Relaxed structures from a DFT study of a free-standing (011) film of 7 cation layers cut from non-polar orthorhombic (Pbcn) ZrO2; indexed on a 5.0 × 5.6 × 5.2 Å cell, bare

They can include metastable forms, forms that only their symmetry keeps from distorting, and reference structures, such as a clean host or a free molecule. Many lattices were held, and may come from another functional. Learned potentials proposed many of the starting structures, and made any amorphous part.

A film (28 O and 14 Zr atoms), relaxed in r2SCAN+rVV10:
42
Lattice="5.0287 0 0 0 7.6415 0 0 0 26" pbc="T T F"
O 0.777 7.369 6.994
O 3.461 2.692 7.254
O 1.048 4.02 7.609
Zr 4.703 1.284 7.779
Zr 0.02 5.71 7.796
O 3.523 7.277 8.009
Zr 2.447 3.383 8.887
O 1.159 1.583 9.167
O 3.759 4.872 9.227
O 1.009 6.073 9.514
O 3.695 1.712 9.7
Zr 2.39 7.579 9.654
O 1.355 3.626 10.848
O 3.641 6.917 11.068
Zr 4.915 5.346 11.181
Zr 0.139 1.97 11.263
O 1.344 0.336 11.464
O 3.931 3.672 11.648
O 1.265 5.575 12.694
O 3.896 1.284 12.815
Zr 2.404 3.866 12.994
Zr 2.626 7.4 13.012
O 1.13 2.344 13.191
O 3.765 5.691 13.31
O 1.095 7.594 14.355
O 3.686 3.292 14.543
Zr 4.888 1.655 14.741
Zr 0.113 5.919 14.823
O 1.389 4.351 14.938
O 3.67 7.64 15.154
O 1.333 1.914 16.304
Zr 2.639 3.687 16.352
O 4.016 5.197 16.49
O 3.87 2.04 16.836
O 1.265 6.397 16.778
Zr 2.58 0.242 17.118
O 1.503 3.991 17.994
Zr 0.325 2.342 18.224
Zr 5.005 5.558 18.208
O 3.976 7.247 18.398
O 1.566 0.934 18.75
O 4.247 3.897 19.006
